Relaxed structures from a DFT study of anatase TiO2 with 4 Ta for Ti and 1 Ti vacancy in 12 formula units; lowest arrangement found, stress-free

They can include metastable forms, forms that only their symmetry keeps from distorting, and reference structures, such as a clean host or a free molecule. Many lattices were held, and may come from another functional. Learned potentials proposed many of the starting structures, and made any amorphous part.

A crystal, started in the anatase structure (Ta4Ti7O24), loosely relaxed in PBEsol with the lattice free:
{"group": "Cm", "cell": {"a": 10.238, "b": 11.56, "c": 7.702, "beta": 112.0}, "sites": [["O", "2a", 0.0468, 0.5, 0.6049], ["O", "2a", 0.0701, 0.5, 0.1178], ["O", "2a", 0.1037, 0, 0.8766], ["O", "2a", 0.1205, 0, 0.3945], ["O", "2a", 0.2921, 0.5, 0.9692], ["O", "2a", 0.2956, 0.5, 0.4879], ["O", "2a", 0.3674, 0, 0.7525], ["O", "2a", 0.3716, 0, 0.2783], ["O", "4b", 0.0449, 0.1698, 0.6034], ["O", "4b", 0.0456, 0.165, 0.1044], ["O", "4b", 0.1198, 0.3369, 0.8894], ["O", "4b", 0.1236, 0.3332, 0.3943], ["O", "4b", 0.2885, 0.1685, 0.4725], ["O", "4b", 0.2947, 0.1805, 0.984], ["O", "4b", 0.3755, 0.3296, 0.7672], ["O", "4b", 0.3778, 0.3384, 0.2724], ["Ta", "2a", 0.0643, 0.5, 0.8708], ["Ta", "2a", 0.0686, 0.5, 0.3606], ["Ta", "4b", 0.0975, 0.1628, 0.8803], ["Ti", "2a", 0.327, 0, 0.4937], ["Ti", "4b", 0.0838, 0.1653, 0.3754], ["Ti", "4b", 0.3326, 0.3348, 0.5016], ["Ti", "4b", 0.3366, 0.3375, 0.0006]]}

A crystal, started in the anatase structure (24 O, 4 Ta and 7 Ti atoms), loosely relaxed in PBEsol with the lattice free:
35
Lattice="7.7231 -0.0004 -0.0078 1.9256 5.7553 4.7595 1.9262 -5.7497 4.7526" pbc="T T T"
Ti 7.719 0.002 -0.001
O 3.877 0.01 1.973
O 7.692 -0.021 1.99
Ti 7.763 1.966 2.156
Ti 3.813 1.938 2.341
O 1.938 -1.913 2.486
Ta 3.81 -1.896 2.549
Ta 7.773 -1.914 2.493
O 5.787 -1.916 2.713
O 1.943 1.928 2.719
O 5.793 1.89 2.713
O 7.739 1.868 4.349
O 3.872 1.983 4.313
O 3.956 -1.879 4.398
O 7.628 -1.899 4.382
Ti 5.861 -5.722 4.727
Ta 5.843 1.938 4.681
Ti 1.903 1.958 4.695
Ti 5.82 -1.904 4.782
O 9.731 -3.947 5.131
O 9.713 0.14 5.109
O 9.597 3.838 5.119
O 5.873 3.853 5.111
O 5.761 -3.839 5.15
O 5.776 0.029 5.171
O 5.817 -1.902 6.756
O 5.797 1.926 6.757
O 9.621 1.955 6.754
O 9.61 -1.951 6.993
Ta 9.668 -0.096 6.973
Ti 5.789 -0.03 7.194
O 3.864 -0.003 7.496
O 7.726 0.031 7.502
O 5.808 -0.043 9.086
O 9.642 0.082 9.108

A crystal, started in the anatase structure (Ta4Ti7O24), loosely relaxed in PBEsol with the lattice free:
{"group": "Cm", "cell": {"a": 10.298, "b": 11.575, "c": 7.654, "beta": 111.83}, "sites": [["O", "2a", 0.0419, 0.5, 0.0935], ["O", "2a", 0.0484, 0.5, 0.6163], ["O", "2a", 0.1229, 0, 0.8882], ["O", "2a", 0.1314, 0, 0.4005], ["O", "2a", 0.2959, 0, 0.7306], ["O", "2a", 0.3314, 0, 0.2569], ["O", "2a", 0.3516, 0.5, 0.0055], ["O", "2a", 0.3697, 0.5, 0.518], ["O", "4b", 0.0374, 0.1674, 0.596], ["O", "4b", 0.042, 0.1797, 0.108], ["O", "4b", 0.1245, 0.3285, 0.8921], ["O", "4b", 0.1268, 0.3377, 0.3978], ["O", "4b", 0.2926, 0.3332, 0.2288], ["O", "4b", 0.2934, 0.3307, 0.7288], ["O", "4b", 0.3706, 0.1634, 0.0156], ["O", "4b", 0.3753, 0.1672, 0.5235], ["Ta", "2a", 0.081, 0, 0.6181], ["Ta", "2a", 0.3208, 0, 0.0102], ["Ta", "4b", 0.3459, 0.3372, 0.005], ["Ti", "2a", 0.3207, 0, 0.4897], ["Ti", "4b", 0.0766, 0.3389, 0.6233], ["Ti", "4b", 0.0848, 0.336, 0.1218], ["Ti", "4b", 0.3289, 0.3307, 0.5003]]}

A crystal, started in the anatase structure (24 O, 4 Ta and 7 Ti atoms), loosely relaxed in PBEsol with the lattice free:
35
Lattice="7.7038 -0.0005 -0.0075 1.921 5.7665 4.7839 1.9217 -5.7419 4.754" pbc="T T T"
Ti 3.818 0.045 0.043
O 3.843 0.003 2.008
Ta 7.675 -1.82 2.192
Ti 3.87 -1.922 2.284
O 7.682 0.036 2.291
Ti 7.706 1.855 2.32
Ti 3.848 1.896 2.423
O 1.918 -1.92 2.731
O 5.759 -1.937 2.734
O 1.921 1.935 2.774
O 5.767 1.941 2.776
O 7.682 -1.995 4.343
O 3.853 -1.867 4.331
O 3.847 1.881 4.35
O 7.685 1.976 4.395
Ti 1.91 1.919 4.704
Ti 5.836 1.895 4.702
Ti 5.773 -1.906 4.764
Ta 9.62 -1.909 4.771
O 5.837 -0.003 5.11
O 9.634 3.741 5.121
O 5.717 -3.794 5.173
O 9.678 -3.739 5.243
O 9.551 0.024 5.156
O 5.752 3.835 5.188
O 5.796 -1.912 6.735
O 9.581 -1.853 6.799
O 5.769 1.93 6.756
O 9.621 1.912 6.793
O 3.851 -0.019 7.265
Ta 5.73 0.015 7.268
Ta 9.676 0.048 7.354
O 7.694 0.028 7.494
O 5.843 0.013 9.141
O 9.514 0.06 9.212

A crystal, started in the anatase structure (Ta4Ti7O24), loosely relaxed in PBEsol with the lattice free:
{"group": "Cm", "cell": {"a": 10.332, "b": 11.454, "c": 7.708, "beta": 111.8}, "sites": [["O", "2a", 0.1248, 0, 0.4709], ["O", "2a", 0.1311, 0, 0.9914], ["O", "2a", 0.1993, 0.5, 0.2531], ["O", "2a", 0.21, 0.5, 0.7821], ["O", "2a", 0.3796, 0.5, 0.108], ["O", "2a", 0.4048, 0.5, 0.6217], ["O", "2a", 0.415, 0, 0.3762], ["O", "2a", 0.4567, 0, 0.8936], ["O", "4b", 0.1158, 0.3303, 0.4798], ["O", "4b", 0.1223, 0.3316, 0.9733], ["O", "4b", 0.2065, 0.1747, 0.2689], ["O", "4b", 0.2099, 0.1647, 0.7732], ["O", "4b", 0.375, 0.1671, 0.1029], ["O", "4b", 0.3761, 0.1695, 0.6068], ["O", "4b", 0.4534, 0.3362, 0.3913], ["O", "4b", 0.4603, 0.3332, 0.9012], ["Ta", "2a", 0.3919, 0.5, 0.3714], ["Ta", "2a", 0.4057, 0.5, 0.8662], ["Ta", "4b", 0.167, 0.1704, 0.4992], ["Ti", "2a", 0.1625, 0.5, 0.9927], ["Ti", "4b", 0.1727, 0.1651, 0.0071], ["Ti", "4b", 0.4214, 0.1663, 0.8804], ["Ti", "4b", 0.4262, 0.1559, 0.3791]]}

A crystal, started in the anatase structure (24 O, 4 Ta and 7 Ti atoms), relaxed in PBEsol with the lattice free:
35
Lattice="7.7063 0.0007 -0.0045 1.9244 5.7454 4.7656 1.9233 -5.7574 4.7805" pbc="T T T"
Ti 3.843 0 0.008
O 3.833 0.067 2.012
O 7.686 0.05 1.965
Ti 3.803 -1.901 2.204
Ti 7.717 -1.892 2.311
O 5.767 1.976 2.488
Ta 7.647 1.983 2.49
Ta 3.886 1.939 2.574
O 5.759 -1.864 2.721
O 1.904 1.931 2.72
O 1.891 -1.838 2.751
O 7.691 -1.933 4.33
O 3.805 -1.798 4.372
O 3.723 1.925 4.433
O 7.761 1.978 4.363
Ti 1.93 -1.886 4.707
Ta 5.729 -1.916 4.701
Ti 9.623 -5.687 4.771
Ti 9.578 1.921 4.802
O 9.67 -3.787 5.11
O 5.682 -3.809 5.159
O 5.813 -0.054 5.193
O 9.549 0.009 5.185
O 9.594 3.883 5.174
O 5.763 3.97 5.178
O 9.637 -1.869 6.747
O 5.717 -1.923 6.798
O 9.609 1.942 6.771
Ta 5.761 0.164 7.086
O 5.742 2.006 7.069
Ti 9.606 0.04 7.156
O 3.818 0.028 7.538
O 7.688 0.022 7.544
O 9.616 0.055 9.119
O 5.739 -0.034 9.153

A crystal, started in the anatase structure (24 O, 4 Ta and 7 Ti atoms), relaxed in r2SCAN+rVV10 with the lattice free:
35
Lattice="7.7068 0.0006 -0.0026 1.9256 5.7468 4.7422 1.9247 -5.7615 4.7603" pbc="T T T"
Ti 3.838 0.001 0.004
O 3.835 0.065 2.007
O 7.686 0.053 1.97
Ti 3.804 -1.909 2.182
Ti 7.721 -1.89 2.305
O 5.764 1.986 2.463
Ta 7.64 1.982 2.497
Ta 3.888 1.938 2.568
O 5.76 -1.868 2.702
O 1.893 -1.84 2.732
O 1.903 1.937 2.714
O 7.692 -1.942 4.321
O 3.806 -1.8 4.356
O 3.731 1.918 4.423
O 7.755 1.974 4.364
Ti 1.934 -1.893 4.689
Ta 5.728 -1.922 4.678
Ti 9.628 -5.688 4.752
Ti 9.581 1.92 4.791
O 5.677 -3.813 5.131
O 9.678 -3.791 5.091
O 9.599 3.884 5.145
O 5.762 3.967 5.135
O 5.815 -0.054 5.151
O 9.551 0.006 5.158
O 9.642 -1.874 6.731
O 5.717 -1.924 6.771
O 9.612 1.942 6.752
Ta 5.764 0.167 7.039
O 5.747 2.004 7.038
Ti 9.61 0.035 7.127
O 3.823 0.028 7.494
O 7.689 0.018 7.5
O 5.742 -0.032 9.111
O 9.619 0.058 9.086

A crystal, started in the anatase structure (24 O, 4 Ta and 7 Ti atoms), relaxed in LDA with the lattice free:
35
Lattice="7.6563 0.0006 -0.0038 1.9122 5.7004 4.712 1.9113 -5.7155 4.7305" pbc="T T T"
Ti 3.818 -0.003 0.003
O 7.632 0.048 1.953
O 3.816 0.062 1.994
Ti 3.774 -1.887 2.177
Ti 7.668 -1.877 2.289
O 5.728 1.989 2.443
Ta 7.597 1.966 2.472
Ta 3.862 1.92 2.556
O 5.723 -1.855 2.676
O 1.879 -1.822 2.712
O 1.893 1.92 2.703
O 7.644 -1.927 4.287
O 3.777 -1.78 4.318
O 7.702 1.959 4.337
O 3.706 1.898 4.407
Ta 5.688 -1.906 4.643
Ti 9.562 -5.648 4.719
Ti 1.914 -1.874 4.657
Ti 9.515 1.906 4.759
O 5.638 -3.788 5.103
O 9.613 -3.761 5.055
O 5.784 -0.048 5.118
O 9.482 0.006 5.124
O 5.721 3.929 5.105
O 9.534 3.851 5.107
O 5.667 -1.908 6.725
O 9.588 -1.854 6.677
O 9.549 1.926 6.708
Ta 5.726 0.158 7.003
O 5.707 1.992 7.003
Ti 9.547 0.036 7.08
O 3.793 0.029 7.452
O 7.643 0.015 7.456
O 9.555 0.053 9.029
O 5.704 -0.038 9.059
